Relaxed structures: F-43m ZnSe(100) on P42/nmc HfO2(001)

4 cells of ZnSe(100) on 5 of HfO2(001), with [01-1] along [120]; the film is strained by −0.2% and −0.2% in the plane and +0.3% along its normal. The learned potential PET-MAD placed the film on the substrate, for up to three pairs of terminations. DFT then relaxed up to 6 Å on each side of the interface, with the rest of the substrate held and the rest of the film rigid, and the same atoms of each slab alone.

The strained slab of F-43m ZnSe(100) alone (28 Se and 28 Zn atoms), relaxed in r2SCAN+rVV10:
56
Lattice="3.5642 7.1284 0 -7.1284 3.5642 0 0 0 30.72" pbc="T T F"
Zn -4.388 2.674 6.666
Zn 0.958 4.456 6.667
Se -2.382 1.67 6.798
Se -6.395 3.676 6.799
Se -1.048 5.458 6.799
Se -4.165 7.016 6.799
Zn -1.714 3.563 8.265
Zn -5.278 5.345 8.265
Zn 0.068 7.128 8.265
Zn -3.496 8.909 8.265
Se 0.074 2.684 9.701
Se -3.503 4.44 9.701
Se 1.843 6.222 9.701
Se -1.708 8.03 9.701
Zn -0.821 0.888 11.104
Zn -4.385 2.67 11.123
Zn 0.961 4.452 11.123
Zn -2.603 6.234 11.104
Se -2.604 1.777 12.526
Se -6.168 3.559 12.526
Se -0.822 5.341 12.526
Se -4.386 7.123 12.526
Zn -1.713 3.559 13.941
Zn -5.277 5.341 13.941
Zn 0.069 7.123 13.941
Zn -3.495 8.905 13.941
Se 0.069 2.668 15.356
Se -3.495 4.45 15.356
Se 1.851 6.232 15.356
Se -1.713 8.014 15.356
Zn -0.822 0.886 16.771
Zn -4.386 2.668 16.771
Zn 0.96 4.45 16.771
Zn -2.604 6.232 16.771
Se -2.604 1.777 18.186
Se -6.168 3.559 18.186
Se -0.822 5.341 18.186
Se -4.386 7.123 18.186
Zn -1.713 3.559 19.601
Zn -5.277 5.341 19.601
Zn 0.069 7.123 19.601
Zn -3.495 8.905 19.601
Se 0.058 2.67 21.016
Se -3.486 4.443 21.014
Se 1.86 6.225 21.014
Se -1.725 8.016 21.016
Zn -0.822 0.882 22.449
Zn -4.387 2.666 22.449
Zn 0.959 4.448 22.449
Zn -2.605 6.228 22.449
Se -2.713 1.557 23.915
Se -6.058 3.777 23.917
Se -0.712 5.559 23.917
Se -4.495 6.903 23.915
Zn -1.718 3.561 24.036
Zn -3.5 8.907 24.036

The interface (35 Hf, 70 O, 28 Se and 28 Zn atoms), relaxed in r2SCAN+rVV10:
161
Lattice="3.5642 7.1284 0 -7.1284 3.5642 0 0 0 51.84" pbc="T T F"
O -5.373 3.572 6.743
O -1.809 3.572 6.743
O 1.755 3.572 6.743
O -1.809 7.136 6.743
O 1.755 7.136 6.743
Hf -1.805 1.789 7.687
Hf -5.369 5.354 7.687
Hf -1.805 5.354 7.687
Hf 1.76 5.354 7.687
Hf -1.805 8.918 7.687
O -0.022 1.791 8.621
O -3.586 5.355 8.621
O -0.022 5.355 8.621
O -3.586 8.92 8.621
O -0.022 8.92 8.621
O -5.367 3.571 9.352
O -1.803 3.571 9.352
O 1.761 3.571 9.352
O -1.803 7.135 9.352
O 1.761 7.135 9.352
Hf -3.588 3.565 10.325
Hf -0.024 3.565 10.325
Hf -3.588 7.129 10.325
Hf -0.024 7.129 10.325
Hf 3.541 7.129 10.325
O -0.004 1.783 11.324
O -3.569 5.347 11.324
O -0.004 5.347 11.324
O -3.569 8.911 11.324
O -0.004 8.911 11.324
O -5.345 3.564 11.922
O -1.78 3.564 11.922
O -5.345 7.129 11.922
O -1.78 7.129 11.922
O 1.784 7.129 11.922
Hf -1.782 1.782 12.935
Hf -5.346 5.346 12.935
Hf -1.782 5.346 12.935
Hf 1.782 5.346 12.935
Hf -1.782 8.911 12.935
O -3.564 1.782 13.973
O 0 1.782 13.973
O -3.564 5.346 13.973
O 0 5.346 13.973
O -3.564 8.911 13.973
O -5.346 3.564 14.473
O -1.782 3.564 14.473
O 1.782 3.564 14.473
O -1.782 7.128 14.473
O 1.782 7.128 14.473
Hf 0 0 15.511
Hf -3.564 3.564 15.511
Hf 0 3.564 15.511
Hf -3.564 7.128 15.511
Hf 0 7.128 15.511
O -3.564 1.782 16.55
O 0 1.782 16.55
O -3.564 5.346 16.55
O 0 5.346 16.55
O -3.564 8.911 16.55
O -5.346 3.564 17.049
O -1.782 3.564 17.049
O 1.782 3.564 17.049
O -1.782 7.128 17.049
O 1.782 7.128 17.049
Hf -1.782 1.782 18.087
Hf -5.346 5.346 18.087
Hf -1.782 5.346 18.087
Hf 1.782 5.346 18.087
Hf -1.782 8.911 18.087
O -3.56 1.801 19.106
O -0.001 1.789 19.114
O -3.563 5.349 19.137
O -0.008 5.343 19.105
O -3.559 8.914 19.079
O 1.792 7.144 19.645
O -5.335 3.575 19.671
O -1.778 3.575 19.684
O -5.342 7.117 19.686
O -1.779 7.128 19.682
Hf 0.001 0.015 20.669
Hf -3.568 3.539 20.696
Hf -0.014 3.607 20.699
Hf -3.582 7.111 20.696
Hf 0.013 7.108 20.657
O 0.321 5.366 21.623
O -3.649 8.917 21.573
O 0.016 8.881 21.649
O 0.152 1.816 21.697
O -3.458 5.311 21.768
O -5.279 3.505 22.318
O -1.642 3.601 22.337
O -1.635 7.044 22.344
O 1.921 7.243 22.326
O -5.124 7.109 22.407
Hf -5.325 5.311 23.211
Hf 1.948 5.421 23.204
Hf -1.404 8.847 23.318
Hf -1.504 1.825 23.396
Hf -1.901 5.354 23.4
O -3.302 8.971 24.05
O -0.044 4.893 24.108
O -3.25 2.23 24.212
O 0.246 1.932 24.363
O -3.719 5.228 24.502
Se 1.997 6.846 25.566
Se -1.569 7.281 25.564
Zn 0.087 5.301 25.946
Zn -3.197 9.08 26.214
Zn -4.294 5.341 26.395
Zn 0.306 7.677 27.136
Se -5.637 3.74 27.649
Se -4.078 7.317 27.831
Se -2.07 2.416 27.861
Se -0.357 5.513 28.236
Zn -0.382 1.18 29.1
Zn -3.925 2.947 29.294
Zn -2.311 6.516 29.336
Zn 1.469 4.6 29.509
Se 2.365 6.526 30.681
Se -1.275 8.274 30.698
Se 0.496 2.805 30.766
Se -3.077 4.706 30.766
Zn -1.261 3.804 32.143
Zn -4.825 5.586 32.143
Zn 0.521 7.368 32.143
Zn -3.043 9.15 32.143
Se -2.152 2.022 33.557
Se -5.716 3.804 33.557
Se -0.37 5.586 33.557
Se -3.934 7.368 33.557
Zn -0.37 1.131 34.972
Zn -3.934 2.913 34.972
Zn 1.412 4.695 34.972
Zn -2.152 6.477 34.972
Se 0.521 2.913 36.387
Se -3.043 4.695 36.387
Se 2.303 6.477 36.387
Se -1.261 8.259 36.387
Zn -1.261 3.804 37.802
Zn -4.825 5.586 37.802
Zn 0.521 7.368 37.802
Zn -3.043 9.15 37.802
Se -2.152 2.022 39.217
Se -5.716 3.804 39.217
Se -0.37 5.586 39.217
Se -3.934 7.368 39.217
Zn -0.388 1.139 40.625
Zn -3.916 2.903 40.627
Zn 1.43 4.685 40.627
Zn -2.17 6.485 40.625
Se 0.518 2.912 42.058
Se -3.044 4.695 42.058
Se 2.302 6.478 42.058
Se -1.264 8.259 42.058
Zn -1.044 4.247 43.381
Zn -5.047 5.151 43.382
Zn 0.299 6.933 43.382
Zn -2.826 9.593 43.381
Se -5.704 3.8 45.108
Se -0.358 5.582 45.108

The strained slab of F-43m ZnSe(100) alone (28 Se and 28 Zn atoms), relaxed in r2SCAN+rVV10:
56
Lattice="3.5642 7.1284 0 -7.1284 3.5642 0 0 0 33.6" pbc="T T F"
Se -3.03 4.674 6.644
Se 2.313 6.451 6.645
Zn -1.701 4.018 8.389
Zn -4.35 5.348 8.388
Zn 0.992 7.125 8.389
Zn -3.481 9.368 8.388
Se -2.135 2.006 9.716
Se -5.699 3.792 9.716
Se -0.355 5.571 9.718
Se -3.916 7.356 9.717
Zn -0.34 1.141 11.145
Zn -3.929 2.875 11.143
Zn 1.417 4.657 11.144
Zn -2.124 6.487 11.146
Se -3.026 4.681 12.545
Se 2.321 6.463 12.545
Se 0.539 2.9 12.569
Se -1.243 8.246 12.569
Zn -1.243 3.793 13.969
Zn -4.807 5.575 13.969
Zn 0.54 7.357 13.969
Zn -3.025 9.139 13.969
Se -2.134 2.01 15.383
Se -5.698 3.792 15.383
Se -0.351 5.575 15.383
Se -3.916 7.357 15.383
Zn -0.352 1.119 16.798
Zn -3.916 2.901 16.798
Zn 1.431 4.684 16.798
Zn -2.134 6.466 16.798
Se 0.54 2.901 18.213
Se -3.025 4.684 18.213
Se 2.322 6.466 18.213
Se -1.243 8.248 18.213
Zn -1.243 3.793 19.628
Zn -4.807 5.575 19.628
Zn 0.54 7.357 19.628
Zn -3.025 9.139 19.628
Se -2.134 2.01 21.043
Se -5.698 3.792 21.043
Se -0.351 5.575 21.043
Se -3.916 7.357 21.043
Zn -0.37 1.127 22.451
Zn -3.898 2.891 22.453
Zn 1.448 4.673 22.453
Zn -2.152 6.474 22.451
Se 0.537 2.901 23.884
Se -3.026 4.684 23.884
Se 2.321 6.466 23.884
Se -1.245 8.247 23.884
Zn -1.026 4.235 25.207
Zn -5.029 5.139 25.207
Zn 0.317 6.921 25.207
Zn -2.808 9.582 25.207
Se -5.686 3.788 26.934
Se -0.34 5.571 26.934
